Relaxed point defects in TlInSe2 (I4/mcm)

Each is one defect in a periodic cell, named by the atoms that it adds and removes. Nearby atoms may have rearranged, and its site needn't be the most stable one. Unless it was free, the lattice is the bulk crystal's, which may come from another functional.

One Se vacancy (In12Se23Tl12, charge +2), relaxed in r2SCAN:
47
Lattice="-8.1779 8.1779 0 8.1779 8.1779 0 4.089 4.089 -10.3536" pbc="T T T"
Se 2.501 6.575 -10.332
Se 1.394 10.835 -10.333
Se 9.531 10.807 -10.303
Se 2.618 14.883 -10.338
Se 5.412 17.669 -10.338
Tl -0.291 8.187 -8.698
Tl -4.1 11.958 -8.664
In -0.033 12.244 -8.64
Tl 3.895 12.258 -8.63
In 8.133 12.253 -8.644
Tl -0.019 16.189 -8.615
In 3.99 16.254 -8.599
In 3.382 7.465 -8.143
Se 1.491 5.578 -7.068
Se 1.438 13.689 -6.988
Se 2.706 9.606 -6.885
Se 5.512 14.996 -6.887
Se 2.69 17.77 -6.912
Se 5.505 6.832 -6.845
Se -1.366 10.905 -6.818
Se 6.873 10.992 -6.762
Tl 0.18 8.388 -5.254
In 0.202 4.271 -5.182
In -3.99 8.312 -5.176
Tl 8.39 8.411 -5.19
In 0.106 12.345 -5.171
Tl -3.854 12.498 -5.249
Tl 4.328 12.525 -5.212
In 4.241 8.388 -5.13
Se -1.329 5.544 -3.461
Se 2.845 6.918 -3.485
Se 2.771 15.052 -3.465
Se 1.449 2.751 -3.44
Se -2.6 9.646 -3.42
Se 1.414 10.878 -3.425
Se -1.342 13.697 -3.445
Se 5.627 9.715 -3.325
In -0.689 3.414 -2.17
Tl 0.03 8.239 -1.806
Tl -3.977 12.221 -1.827
Tl 3.832 12.401 -1.799
In -4.001 8.229 -1.699
In 4.185 8.223 -1.672
In -0.082 12.186 -1.727
Tl 0.175 16.111 -1.734
Se 2.656 9.538 -0.009
Se -5.494 9.571 -0.009

One Se vacancy (In12Se23Tl12, charge -2), relaxed in r2SCAN:
47
Lattice="-8.1779 8.1779 0 8.1779 8.1779 0 4.089 4.089 -10.3536" pbc="T T T"
Se 1.427 10.928 -10.313
Se 9.492 10.851 -10.302
Se 6.724 13.596 -10.338
Se 2.718 15.005 -10.32
Tl 3.959 4.685 -8.701
In 4.761 8.805 -8.696
Tl 0.078 16.425 -8.701
In 4.189 16.475 -8.66
Tl 0.612 8.168 -8.604
In -0.085 12.248 -8.619
In 8.074 12.221 -8.574
Tl 4.01 12.437 -8.563
Se 2.628 17.7 -6.956
Se -1.444 10.775 -6.946
Se 1.293 13.623 -6.861
Se 5.379 14.915 -6.917
Se 1.299 5.416 -6.848
Se 5.463 6.713 -6.801
Se 2.695 9.644 -6.846
Se 6.73 10.799 -6.831
Tl -4.168 12.101 -5.354
Tl -0.271 7.927 -5.275
In 3.931 8.065 -5.229
In -0.08 12.1 -5.171
In 3.887 16.233 -5.194
Tl -0.238 16.078 -5.127
Tl 3.927 12.082 -5.04
In 8.114 12.13 -5.05
Se 1.48 2.573 -3.529
Se -1.461 5.466 -3.503
Se -2.767 9.45 -3.522
Se 5.38 9.451 -3.461
Se -1.45 13.531 -3.451
Se 2.589 6.704 -3.429
Se 1.334 10.777 -3.418
Se 2.607 14.868 -3.385
Tl -4.149 12.139 -1.916
Tl -0.043 8.209 -1.798
Tl 8.107 8.652 -1.755
In -4.126 8.086 -1.735
In 3.997 8.08 -1.706
Tl 4.592 12.129 -1.657
In 0.065 12.307 -1.709
In 0.616 4.655 -1.625
Se 1.463 13.714 -0.052
Se -1.105 2.979 -0.041
Se -5.455 9.589 -0.04

One Se vacancy (In12Se23Tl12, charge +1, atomic moments summing to 0.6 μB), relaxed in r2SCAN:
47
Lattice="-8.1779 8.1779 0 8.1779 8.1779 0 4.089 4.089 -10.3536" pbc="T T T"
Se 2.52 6.651 -10.347
Se 1.388 10.839 -10.326
Se 9.549 10.828 -10.311
Se 2.635 14.872 -10.338
Se 5.427 17.686 -10.349
Tl -0.256 8.182 -8.695
Tl -4.119 12.013 -8.667
In -0.05 12.235 -8.634
Tl 3.873 12.224 -8.604
In 8.157 12.266 -8.636
Tl -0.039 16.19 -8.613
In 4.009 16.268 -8.614
In 3.402 7.448 -8.109
Se 1.493 5.574 -7.033
Se 1.412 13.695 -6.987
Se 5.502 15.005 -6.888
Se 2.697 17.773 -6.93
Se 5.563 6.821 -6.809
Se 2.682 9.613 -6.846
Se -1.375 10.896 -6.812
Se 6.876 10.955 -6.796
In 0.195 4.253 -5.182
Tl 4.304 4.34 -5.234
In -4.004 8.316 -5.176
Tl 0.194 8.375 -5.247
Tl 8.38 8.411 -5.191
In 0.09 12.342 -5.166
Tl 4.34 12.494 -5.221
In 4.226 8.357 -5.125
Se -1.348 5.594 -3.515
Se 2.769 15.048 -3.467
Se 1.49 2.751 -3.445
Se 2.825 6.88 -3.44
Se -2.61 9.651 -3.417
Se 5.609 9.717 -3.372
Se 1.417 10.876 -3.431
Se -1.346 13.687 -3.428
In -0.722 3.41 -2.234
Tl 0.027 8.22 -1.816
Tl -4.006 12.205 -1.809
Tl 3.895 12.355 -1.81
In -4.005 8.222 -1.702
In 4.196 8.239 -1.682
In -0.061 12.184 -1.72
Tl 0.15 16.177 -1.735
Se 2.662 9.536 -0.005
Se -5.504 9.56 -0.01

One Se vacancy (In12Se23Tl12, charge -1, atomic moments summing to 0.6 μB), relaxed in r2SCAN:
47
Lattice="-8.1779 8.1779 0 8.1779 8.1779 0 4.089 4.089 -10.3536" pbc="T T T"
Se 2.832 6.923 -10.351
Se 1.422 10.926 -10.315
Se 9.503 10.86 -10.318
Se 2.763 15.037 -10.34
In 4.557 8.534 -8.796
Tl 3.967 4.492 -8.717
Tl 0.084 16.411 -8.668
Tl 0.435 8.189 -8.59
In -0.091 12.248 -8.623
In 8.08 12.228 -8.59
Tl 3.99 12.465 -8.571
In 4.205 16.49 -8.639
Se 2.75 9.61 -6.951
Se 1.302 5.414 -6.852
Se 5.462 6.713 -6.858
Se -1.44 10.778 -6.932
Se 6.728 10.787 -6.864
Se 1.3 13.625 -6.871
Se 5.404 14.929 -6.903
Se 2.633 17.7 -6.925
Tl -4.226 12.105 -5.312
Tl -0.223 7.926 -5.218
In 3.964 8.084 -5.235
In -0.073 12.112 -5.176
Tl -0.229 16.097 -5.171
In 3.924 16.24 -5.176
Tl 3.958 12.083 -5.098
In 8.105 12.138 -5.077
Se -1.447 5.454 -3.464
Se -2.743 9.488 -3.517
Se 5.41 9.486 -3.496
Se -1.415 13.573 -3.454
Se 1.442 2.732 -3.382
Se 2.618 6.73 -3.429
Se 1.373 10.798 -3.436
Se 2.62 14.892 -3.372
Tl -3.904 12.186 -1.861
Tl 0 8.293 -1.776
Tl 8.172 8.54 -1.794
In -4.104 8.124 -1.729
In 4.037 8.125 -1.727
Tl 4.436 12.171 -1.659
In 0.125 12.343 -1.723
In 0.391 4.555 -1.556
Se 2.652 9.528 0
Se -5.457 9.604 -0.032
Se 1.486 13.741 -0.03

One Tl vacancy (In12Se24Tl11, charge -1), relaxed in r2SCAN:
47
Lattice="-8.1779 8.1779 0 8.1779 8.1779 0 4.089 4.089 -10.3536" pbc="T T T"
Se 2.674 6.765 -10.319
Se 1.397 10.88 -10.339
Se 2.705 14.974 -10.32
Tl 0.088 8.139 -8.628
In 4.146 8.124 -8.633
In 8.212 12.249 -8.634
In -0.067 12.257 -8.638
Tl 4.02 12.277 -8.628
Tl 0.045 16.356 -8.634
In 4.13 16.418 -8.639
Se 2.707 9.556 -6.953
Se 1.392 5.522 -6.936
Se 5.527 6.8 -6.867
Se -1.393 10.842 -6.884
Se 6.793 10.887 -6.883
Se 1.395 13.647 -6.944
Se 5.475 14.976 -6.897
Se 2.672 17.743 -6.924
Tl -4.096 12.246 -5.62
In 0.017 4.137 -5.186
Tl -0.069 8.213 -5.185
In 4.073 8.182 -5.189
In 0.015 12.26 -5.191
Tl 4.147 12.267 -5.179
In 4.034 16.343 -5.184
Tl 8.149 8.214 -5.005
Se -1.416 5.506 -3.465
Se -2.69 9.575 -3.508
Se 5.477 9.584 -3.472
Se -1.382 13.65 -3.474
Se 1.36 2.716 -3.448
Se 2.669 6.804 -3.447
Se 1.401 10.873 -3.444
Se 2.704 14.953 -3.409
Tl 4.052 4.08 -1.917
In -0.068 4.075 -1.727
In -4.042 8.201 -1.732
Tl 0.079 8.168 -1.72
In 4.114 8.158 -1.732
In -0.013 12.273 -1.728
Tl 4.023 12.256 -1.714
Tl 0.03 16.359 -1.298
Se 1.386 5.462 -0.044
Se 5.473 6.748 -0.005
Se -5.45 9.607 -0.031
Se 2.719 9.562 -0.009
Se 1.444 13.654 -0.047

One In vacancy (In11Se24Tl12, charge -3), relaxed in r2SCAN:
47
Lattice="-8.1779 8.1779 0 8.1779 8.1779 0 4.089 4.089 -10.3536" pbc="T T T"
Se 1.387 10.901 -10.343
Se 2.653 14.924 -10.271
Se 5.477 17.722 -10.343
Tl 4.113 11.767 -8.667
In 8.158 12.264 -8.659
Tl 4.096 4.807 -8.617
Tl 0.645 8.18 -8.636
Tl 7.699 8.204 -8.63
In -0.026 12.274 -8.606
In 4.08 16.343 -8.599
Se 1.364 5.448 -6.889
Se -1.4 10.869 -6.868
Se 6.797 10.882 -6.866
Se 1.393 13.659 -6.89
Se 5.469 14.946 -6.869
Se 2.677 17.749 -6.891
Se 5.641 6.687 -6.769
Se 2.582 9.745 -6.796
In 4.117 8.237 -5.43
Tl -0.018 8.251 -5.271
In 0.032 12.237 -5.156
Tl 3.975 12.226 -5.195
Tl -3.966 12.278 -5.227
In 4.059 16.351 -5.187
In 0.007 4.058 -5.091
Tl -0.052 16.174 -5.13
Se 2.755 6.857 -3.567
Se 5.504 9.595 -3.628
Se -2.674 9.584 -3.503
Se 1.384 2.695 -3.363
Se -1.37 5.478 -3.398
Se 1.369 10.86 -3.381
Se -1.373 13.607 -3.409
Se 2.707 14.973 -3.403
Tl 3.896 4.338 -1.775
Tl 0.239 7.988 -1.77
In -4.027 8.218 -1.752
In 4.165 8.254 -1.828
Tl 4.074 12.214 -1.686
In -0.052 4.046 -1.566
Tl 8.114 8.145 -1.628
In -0.05 12.199 -1.638
Se -1.578 2.519 -0.198
Se 1.451 5.525 -0.116
Se 5.451 6.794 -0.054
Se 2.708 9.553 -0.066
Se -5.447 9.583 -0.031

One In vacancy (In11Se24Tl12, charge -2, atomic moments summing to 0.7 μB), relaxed in r2SCAN:
47
Lattice="-8.1779 8.1779 0 8.1779 8.1779 0 4.089 4.089 -10.3536" pbc="T T T"
Se 1.4 10.91 -10.337
Se 2.668 14.914 -10.259
Se 5.475 17.729 -10.347
Tl 0.735 8.183 -8.661
Tl 4.092 11.697 -8.666
In 8.153 12.267 -8.675
Tl 4.089 4.841 -8.605
Tl 7.638 8.207 -8.63
In -0.028 12.27 -8.594
In 4.083 16.348 -8.593
Se 1.355 5.464 -6.912
Se -1.398 10.857 -6.861
Se 6.794 10.895 -6.876
Se 1.385 13.665 -6.882
Se 5.473 14.94 -6.861
Se 2.664 17.748 -6.888
Se 5.636 6.697 -6.791
Se 2.571 9.734 -6.796
In 4.109 8.223 -5.411
Tl -0.057 8.236 -5.275
Tl -3.972 12.244 -5.248
Tl 3.981 12.25 -5.196
In 4.054 16.352 -5.188
In 0.013 4.071 -5.104
In 0.023 12.242 -5.15
Tl -0.048 16.189 -5.119
Se 2.761 6.834 -3.557
Se 5.496 9.597 -3.629
Se -2.684 9.595 -3.503
Se 1.405 2.71 -3.383
Se -1.377 5.483 -3.407
Se 1.375 10.865 -3.38
Se -1.389 13.606 -3.398
Se 2.71 14.972 -3.395
Tl 0.259 8.022 -1.783
In 4.169 8.245 -1.825
Tl 3.937 4.338 -1.746
In -4.028 8.226 -1.745
Tl 4.042 12.203 -1.678
In -0.04 4.055 -1.595
In -0.05 12.195 -1.634
Tl -0.049 16.297 -1.615
Se -1.542 2.511 -0.199
Se 1.442 5.539 -0.109
Se 5.463 6.786 -0.054
Se 2.698 9.558 -0.078
Se -5.46 9.579 -0.016

One interstitial Se atom (In12Se25Tl12, charge -2), loosely relaxed in r2SCAN:
49
Lattice="-8.1779 8.1779 0 8.1779 8.1779 0 4.089 4.089 -10.3536" pbc="T T T"
Se 2.913 6.579 -10.298
Se 1.269 10.913 -10.281
Se 2.713 14.871 -10.27
Se 9.565 10.875 -10.244
Tl 0.273 7.948 -8.926
Tl -3.997 12.114 -8.69
In 4.375 16.16 -8.656
Tl 0.222 16.382 -8.703
In 4.127 8.199 -8.622
Tl 3.994 12.194 -8.567
In 8.073 12.246 -8.587
In 0.008 12.479 -8.577
Se -1.866 9.07 -7.384
Se 1.624 13.863 -7.031
Se 2.71 17.621 -7.002
Se 1.311 5.516 -6.917
Se 5.473 6.864 -6.866
Se 2.597 9.543 -6.932
Se 6.772 10.81 -6.82
Se 5.252 14.2 -6.617
Se -1.378 11.735 -6.535
Tl 3.945 4.043 -5.273
Tl 8.217 8.374 -5.283
In 4.22 16.254 -5.324
In 4.017 8.187 -5.169
In -0.084 4.179 -5.149
Tl -0.116 8.213 -5.134
In 0.288 12.866 -4.988
Tl 4.103 12.126 -4.927
Se 1.384 2.701 -3.521
Se -2.762 9.578 -3.466
Se 2.668 15.003 -3.496
Se 2.664 6.763 -3.413
Se 5.482 9.491 -3.43
Se 1.234 10.966 -3.437
Se -1.456 5.416 -3.318
Se -1.544 13.865 -3.335
Tl 3.951 4.057 -1.798
Tl 0.03 16.217 -1.835
In 0 3.97 -1.703
Tl -0.071 8.067 -1.713
In 4.125 8.1 -1.699
In -4.148 8.189 -1.733
In -0.262 12.263 -1.744
Tl 3.761 12.289 -1.711
Se 1.245 13.747 -0.287
Se 1.381 5.486 -0.071
Se 2.606 9.465 -0.033
Se -5.499 9.655 -0.041

One interstitial Tl atom (In12Se24Tl13, charge +3), loosely relaxed in r2SCAN:
49
Lattice="-8.1779 8.1779 0 8.1779 8.1779 0 4.089 4.089 -10.3536" pbc="T T T"
Se 1.317 10.829 -10.336
Se 6.845 13.782 -10.34
Se 5.405 17.691 -10.344
Tl 0.748 7.789 -8.984
Tl 3.872 4.02 -8.652
In 4.363 8.127 -8.651
In 0.011 12.42 -8.718
In 3.869 16.337 -8.7
Tl 8.167 8.246 -8.557
In 8.086 12.213 -8.646
Tl 3.956 12.041 -8.494
Tl -1.114 8.76 -6.961
Se 2.807 9.433 -6.963
Se 1.478 13.638 -6.951
Se 1.407 5.428 -6.944
Se 5.623 6.675 -6.908
Se 6.696 10.862 -6.894
Se -1.654 11.349 -6.889
Se 5.238 14.914 -6.912
Se 2.604 17.79 -6.94
In 4.286 8.132 -5.215
In 8.138 12.217 -5.205
Tl 8.153 8.188 -5.136
In 0.088 12.412 -5.124
In 3.873 16.38 -5.147
Tl 3.927 4.058 -5.021
Tl 4.12 12.127 -5.04
Tl 0.596 7.821 -4.795
Se -1.337 5.625 -3.552
Se -2.722 9.531 -3.556
Se 1.34 2.691 -3.452
Se 5.553 9.62 -3.506
Se 1.307 10.822 -3.457
Se -1.409 13.722 -3.461
Se 2.807 6.794 -3.437
Se 2.58 14.95 -3.4
In 0.037 4.249 -1.803
In -4.091 8.189 -1.767
Tl 3.734 12.441 -1.756
In 4.167 8.333 -1.708
Tl -4.111 12.185 -1.66
In -0.122 12.253 -1.738
Tl 0.08 16.287 -1.688
Tl -0.131 8.295 -1.461
Se 1.451 5.551 -0.054
Se -5.497 9.635 -0.094
Se -1.217 2.657 -0.033
Se 5.436 6.791 -0.018
Se -1.547 10.822 -0.049

One interstitial Tl atom (In12Se24Tl13, charge +1), relaxed in r2SCAN:
49
Lattice="-8.1779 8.1779 0 8.1779 8.1779 0 4.089 4.089 -10.3536" pbc="T T T"
Se 2.656 6.874 -10.286
Se 5.545 9.551 -10.327
Se 1.473 10.812 -10.277
Se 9.523 10.793 -10.281
Se -1.265 13.636 -10.317
Se 6.768 13.612 -10.301
Se 2.706 14.871 -10.259
Se 5.531 17.626 -10.294
Tl 0.157 16.432 -8.887
In 4.141 8.195 -8.576
In 0.083 12.209 -8.573
In 8.147 12.234 -8.565
In 4.181 16.213 -8.563
Tl 0.07 8.157 -8.5
Tl 4.126 12.158 -8.495
Tl -3.976 11.925 -7.576
Se 1.389 5.469 -6.888
Se 2.685 9.58 -6.892
Se 2.685 17.59 -6.862
Se 5.453 6.772 -6.813
Se -1.274 10.775 -6.835
Se 6.778 10.836 -6.81
Se 1.443 13.59 -6.827
Se 5.538 14.877 -6.794
Tl -0.035 16.253 -5.861
In -0.028 4.128 -5.14
In 4.033 8.22 -5.135
In 0.046 12.207 -5.086
In 4.106 16.257 -5.097
Tl -0.047 8.11 -5.045
Tl 4.077 12.272 -5.049
Tl 3.938 4.368 -4.674
Se 1.424 2.768 -3.409
Se -1.414 5.497 -3.408
Se 2.64 6.813 -3.394
Se -2.689 9.543 -3.436
Se 5.416 9.583 -3.393
Se 1.408 10.809 -3.359
Se -1.422 13.559 -3.388
Se 2.766 14.847 -3.344
Tl 0.024 16.372 -2.942
In -0.02 4.137 -1.677
In -3.981 8.081 -1.675
In 4.08 8.138 -1.657
In -0.011 12.194 -1.652
Tl 0.02 8.189 -1.59
Tl -4.123 11.958 -1.629
Tl 4.062 12.167 -1.582
Tl 8.154 8.239 -0.075

One interstitial In atom (In13Se24Tl12, charge +3), relaxed in r2SCAN:
49
Lattice="-8.1779 8.1779 0 8.1779 8.1779 0 4.089 4.089 -10.3536" pbc="T T T"
Se 2.655 6.991 -10.297
Se 9.631 10.901 -10.308
Se 5.464 17.484 -10.246
Tl 3.565 4.996 -8.729
In 8.075 12.208 -8.663
In 0.147 12.292 -8.706
Tl 0.004 8.109 -8.593
Tl 8.076 8.118 -8.608
In 4.121 8.458 -8.596
Tl 4.126 12.095 -8.598
In 4.087 15.75 -8.637
In -3.4 10.766 -8.156
Se 1.31 5.499 -6.951
Se 5.393 6.828 -6.964
Se 1.428 13.718 -6.952
Se 2.843 17.567 -7.043
Se 2.635 9.659 -6.855
Se -1.143 10.795 -6.896
Se 6.779 10.797 -6.879
Se 5.577 14.779 -6.798
In 4.038 8.222 -5.164
Tl 4.131 12.239 -5.162
In 8.183 12.182 -5.168
In -3.994 8.079 -5.13
Tl 8.049 8.277 -5.136
In 0.106 12.479 -5.1
Tl 4.01 4.294 -5.036
Tl 0.042 8.132 -5.03
Se 1.459 2.631 -3.464
Se -1.358 5.431 -3.462
Se -2.668 9.581 -3.487
Se 5.518 9.564 -3.476
Se 2.715 6.758 -3.438
Se 1.344 10.938 -3.404
Se -1.459 13.723 -3.442
Se 2.702 14.932 -3.437
In 0.132 4.112 -1.782
Tl 4.048 12.216 -1.797
In -4.022 8.144 -1.749
In 4.16 8.146 -1.725
Tl 0.004 8.151 -1.683
In -0.238 12.178 -1.743
Tl 0.169 16.252 -1.735
Tl -4.142 12.184 -1.635
Se 1.48 5.532 -0.057
Se 2.675 9.541 -0.054
Se -1.537 10.668 -0.055
Se -2.638 6.715 -0.03
Se -5.472 9.503 -0.018

One interstitial In atom (In13Se24Tl12, charge +1), relaxed in r2SCAN:
49
Lattice="-8.1779 8.1779 0 8.1779 8.1779 0 4.089 4.089 -10.3536" pbc="T T T"
Tl 0.006 8.249 -9.545
In 4.111 8.093 -8.675
In -0.094 12.298 -8.668
In 8.108 12.267 -8.668
In 4.068 16.379 -8.659
Tl 3.993 4.023 -8.576
Tl 8.173 8.235 -8.579
Tl 3.937 11.948 -8.368
Se 1.366 5.468 -6.953
Se 2.659 9.506 -6.962
Se 1.388 13.67 -7.009
Se 5.514 6.77 -6.931
Se -1.416 10.888 -6.89
Se 6.764 10.855 -6.91
Se 5.456 14.97 -6.915
Se 2.65 17.742 -6.944
In -0.094 8.186 -6.702
Tl 4.211 12.398 -5.293
In 4.118 8.153 -5.22
In 8.205 12.23 -5.205
In 0.034 12.319 -5.219
In 4.053 16.402 -5.199
Tl 4.11 4.128 -5.145
Tl -0.017 16.316 -5.131
Tl 0.096 8.097 -3.903
Se 1.397 2.689 -3.459
Se -1.446 5.419 -3.489
Se 2.796 6.731 -3.453
Se -2.755 9.642 -3.491
Se 5.483 9.596 -3.531
Se 1.413 10.961 -3.46
Se -1.428 13.696 -3.54
Se 2.668 14.975 -3.474
Tl 4.019 12.283 -2.199
In 4.142 8.206 -1.753
In -4.157 8.252 -1.775
In -0.073 12.338 -1.778
In -0.04 4.051 -1.748
Tl 4.015 4.067 -1.658
Tl 8.161 8.241 -1.702
Tl -0.112 8.356 -0.994
Se 2.678 9.587 -0.067
Se -1.416 2.632 -0.015
Se 1.35 5.466 -0.049
Se -2.755 6.826 -0.049
Se 5.474 6.802 -0.002
Se -5.563 9.594 -0.038
Se -1.469 10.964 -0.031
Se 1.333 13.713 -0.045

One interstitial In atom (In13Se24Tl12, charge +2, atomic moments summing to 0.6 μB), relaxed in r2SCAN:
49
Lattice="-8.1779 8.1779 0 8.1779 8.1779 0 4.089 4.089 -10.3536" pbc="T T T"
Se 5.389 9.583 -10.351
Se 9.573 10.925 -10.33
Se 2.657 15.005 -10.328
Tl 0.016 8.239 -9.644
In 4.072 8.062 -8.659
In -0.065 12.275 -8.66
In 8.083 12.282 -8.658
In 4.097 16.408 -8.652
Tl 4.003 4.025 -8.575
Tl 8.153 8.219 -8.585
Tl 3.887 11.929 -8.388
Se 1.291 5.587 -6.952
Se 1.365 13.675 -6.983
Se 5.503 6.779 -6.906
Se 2.569 9.446 -6.944
Se -1.35 10.783 -6.881
Se 6.789 10.856 -6.886
Se 5.56 15.046 -6.905
Se 2.658 17.739 -6.936
In -0.08 8.18 -6.807
Tl 4.279 12.441 -5.35
In 0.02 4.087 -5.184
In 4.082 8.135 -5.198
In -4.09 8.26 -5.184
In 0.045 12.295 -5.201
Tl -4.056 12.293 -5.144
Tl -0.009 16.336 -5.118
Tl 0.102 8.088 -4.003
Se 1.419 2.739 -3.452
Se -1.455 5.449 -3.476
Se 5.444 9.614 -3.537
Se -2.733 9.652 -3.453
Se -1.448 13.655 -3.535
Se 2.713 14.956 -3.497
Se 2.766 6.725 -3.419
Se 1.41 10.933 -3.435
Tl 3.995 12.234 -2.255
In -4.148 8.229 -1.765
In -0.089 12.312 -1.76
In -0.036 4.076 -1.736
In 4.131 8.217 -1.736
Tl 8.167 8.228 -1.732
Tl 4.007 4.08 -1.624
Tl -0.109 8.392 -1.091
Se 2.634 9.577 -0.055
Se 1.329 13.726 -0.063
Se -1.415 2.614 -0.037
Se -2.707 6.829 -0.041
Se -5.569 9.548 -0.019

Se in place of one Tl atom (In12Se25Tl11, charge +1), loosely relaxed in r2SCAN:
48
Lattice="-8.1779 8.1779 0 8.1779 8.1779 0 4.089 4.089 -10.3536" pbc="T T T"
Se 5.716 9.731 -10.302
Se 1.379 10.952 -10.312
Se 2.744 15.03 -10.346
Se 5.498 17.851 -10.333
Se 9.339 10.947 -10.065
Se 10.847 12.228 -8.759
Tl 0.093 8.336 -8.683
In 7.27 12.14 -8.681
In 4.271 8.251 -8.641
In -0.181 12.272 -8.631
Tl 3.658 12.371 -8.606
In 4.205 16.376 -8.606
Tl 0.06 16.19 -8.474
Se 1.224 5.281 -7.345
Se 5.489 6.679 -6.952
Se 5.611 14.849 -6.968
Se 2.785 9.518 -6.882
Se -1.401 10.746 -6.897
Se 1.333 13.566 -6.898
Se 2.71 17.476 -6.768
Se 6.694 10.672 -6.696
Tl -4.023 11.916 -5.639
In 4.184 8.058 -5.179
Tl 0.063 8.193 -5.152
In -0.006 12.112 -5.158
Tl 4.109 12.055 -5.164
In 8.305 12.054 -5.194
In 4.193 16.093 -5.15
Tl 0.141 16.078 -4.879
Se -1.191 5.553 -3.665
Se -2.607 9.531 -3.568
Se 5.596 9.556 -3.508
Se -1.373 13.592 -3.492
Se 1.557 2.718 -3.385
Se 2.776 6.803 -3.355
Se 1.455 10.843 -3.402
Se 2.788 14.899 -3.306
Tl -3.914 12.239 -1.937
In 0.241 4.4 -1.807
In 4.115 8.367 -1.764
Tl 4.269 12.497 -1.771
In -4.009 8.299 -1.729
Tl 0.071 8.374 -1.69
In 0.094 12.352 -1.715
Tl 8.297 8.615 -1.335
Se -1.256 3.057 -0.158
Se 2.63 9.746 -0.129
Se -5.426 9.709 -0.044

Se in place of one In atom (In11Se25Tl12, charge +1), relaxed in r2SCAN:
48
Lattice="-8.1779 8.1779 0 8.1779 8.1779 0 4.089 4.089 -10.3536" pbc="T T T"
Se 6.795 13.667 -10.351
Se 2.652 6.858 -10.298
Se 5.421 9.623 -10.327
Se 9.565 10.874 -10.307
Se 2.683 14.952 -10.346
In -0.026 12.255 -8.655
Tl 4.032 12.321 -8.665
Tl 4.008 4.048 -8.604
Se 4.143 8.127 -8.606
Tl -0.065 8.169 -8.646
In 8.146 12.266 -8.595
Tl 0.096 16.336 -8.588
In 4.112 16.352 -8.65
Se 2.823 9.491 -7.019
Se 1.419 13.641 -6.957
Se 1.418 5.506 -6.926
Se -1.398 10.858 -6.901
Se 5.478 14.959 -6.895
Se 2.696 17.755 -6.943
Se 5.525 6.748 -6.836
Se 6.793 10.872 -6.831
In 0.069 4.113 -5.168
Tl -0.105 8.161 -5.184
Tl -4.036 12.213 -5.154
In 0.024 12.276 -5.206
Tl 4.248 12.286 -5.181
In 4.048 16.352 -5.191
In 4.104 8.114 -5.11
Tl 8.166 8.256 -5.137
Se -1.389 5.517 -3.485
Se -2.692 9.582 -3.502
Se 5.502 9.569 -3.459
Se 1.384 10.854 -3.473
Se -1.41 13.661 -3.503
Se 1.397 2.719 -3.387
Se 2.668 6.777 -3.384
Se 2.673 14.964 -3.438
In -0.041 12.255 -1.763
Tl 3.972 12.303 -1.777
In -0.047 4.126 -1.732
In -4.062 8.185 -1.74
In 4.126 8.181 -1.701
Tl 0.012 8.266 -1.746
Tl -4.091 12.223 -1.699
Tl 0.117 16.307 -1.696
Se 1.398 13.648 -0.057
Se -2.702 6.776 -0.014
Se -5.489 9.576 -0.031

Tl in place of one Se atom (In12Se23Tl13, charge +1), relaxed in r2SCAN:
48
Lattice="-8.1779 8.1779 0 8.1779 8.1779 0 4.089 4.089 -10.3536" pbc="T T T"
Se 9.566 10.841 -10.323
Se 1.378 10.854 -10.285
Se 2.631 14.923 -10.3
Se 5.452 17.7 -10.346
Se 2.572 6.752 -10.139
In 4.268 8.58 -8.811
Tl 4.098 4.312 -8.604
Tl 0.083 8.3 -8.619
In -0.016 12.306 -8.593
In 8.232 12.321 -8.609
In 4.049 16.363 -8.579
Tl 3.998 12.311 -8.479
Tl 0.008 16.265 -8.508
Se 1.448 5.597 -6.957
Se 5.478 6.853 -6.922
Se 2.617 9.687 -6.867
Se 6.844 10.936 -6.859
Se 1.411 13.743 -6.922
Se 5.476 14.982 -6.883
Se 2.645 17.76 -6.882
Se -1.383 10.934 -6.824
In 4.063 8.262 -5.314
In 0.126 4.216 -5.19
Tl 4.255 4.395 -5.214
Tl 0.116 8.352 -5.241
In 0.08 12.333 -5.153
In 4.029 16.34 -5.176
Tl 8.209 8.334 -5.109
Tl 4.222 12.391 -5.112
Se 2.793 6.876 -3.523
Se 1.346 2.699 -3.416
Se -1.417 5.443 -3.442
Se -2.691 9.481 -3.407
Se 5.538 9.666 -3.448
Se 1.351 10.826 -3.407
Se -1.372 13.671 -3.413
Se 2.663 14.909 -3.424
In -0.838 3.272 -2.145
Tl -3.883 11.917 -1.862
Tl -0.257 8.215 -1.751
In 4.211 8.194 -1.754
In -4.136 8.077 -1.68
In -0.052 12.203 -1.69
Tl 3.759 12.162 -1.641
Tl 0.045 16.048 -1.624
Tl 2.076 5.84 -0.538
Se 2.601 9.369 -0.042
Se -5.492 9.577 -0.008

Tl in place of one Se atom (In12Se23Tl13, charge +3), relaxed in r2SCAN:
48
Lattice="-8.1779 8.1779 0 8.1779 8.1779 0 4.089 4.089 -10.3536" pbc="T T T"
Se 2.493 6.6 -10.332
Se 9.527 10.806 -10.312
Se 1.321 10.851 -10.341
Se -1.487 13.665 -10.341
Se 2.577 14.905 -10.33
Se 5.406 17.661 -10.327
Tl -0.289 8.243 -8.701
Tl -4.058 11.928 -8.623
Tl 3.709 12.199 -8.565
In -0.098 12.256 -8.624
In 8.231 12.307 -8.61
Tl -0.053 16.196 -8.576
In 3.992 16.24 -8.589
In 3.393 7.437 -8.129
Se 1.509 5.616 -7.019
Se 1.395 13.688 -6.985
Se 2.694 9.583 -6.87
Se 5.529 14.989 -6.893
Se 2.673 17.742 -6.906
Se 5.52 6.813 -6.832
Se -1.377 10.869 -6.807
Se 6.911 10.991 -6.799
In 0.22 4.241 -5.168
Tl 4.313 4.33 -5.226
In -4.015 8.257 -5.19
Tl 0.222 8.337 -5.225
In 0.099 12.308 -5.156
Tl 4.385 12.523 -5.243
Tl 0.235 16.544 -5.163
In 4.274 8.4 -5.14
Se -1.303 5.544 -3.461
Se -1.354 13.686 -3.451
Se 2.73 15.002 -3.488
Se 1.478 2.757 -3.415
Se 2.922 6.926 -3.431
Se -2.689 9.633 -3.391
Se 5.69 9.783 -3.407
Se 1.383 10.843 -3.398
In -0.628 3.46 -2.122
Tl -0.363 8.401 -1.813
Tl -3.955 12.136 -1.813
Tl 3.804 12.374 -1.844
In -4.149 8.208 -1.692
In 4.364 8.323 -1.715
In -0.093 12.201 -1.72
Tl 0.133 16.096 -1.724
Tl 1.885 6.346 -0.441
Se 2.65 9.41 -0.038
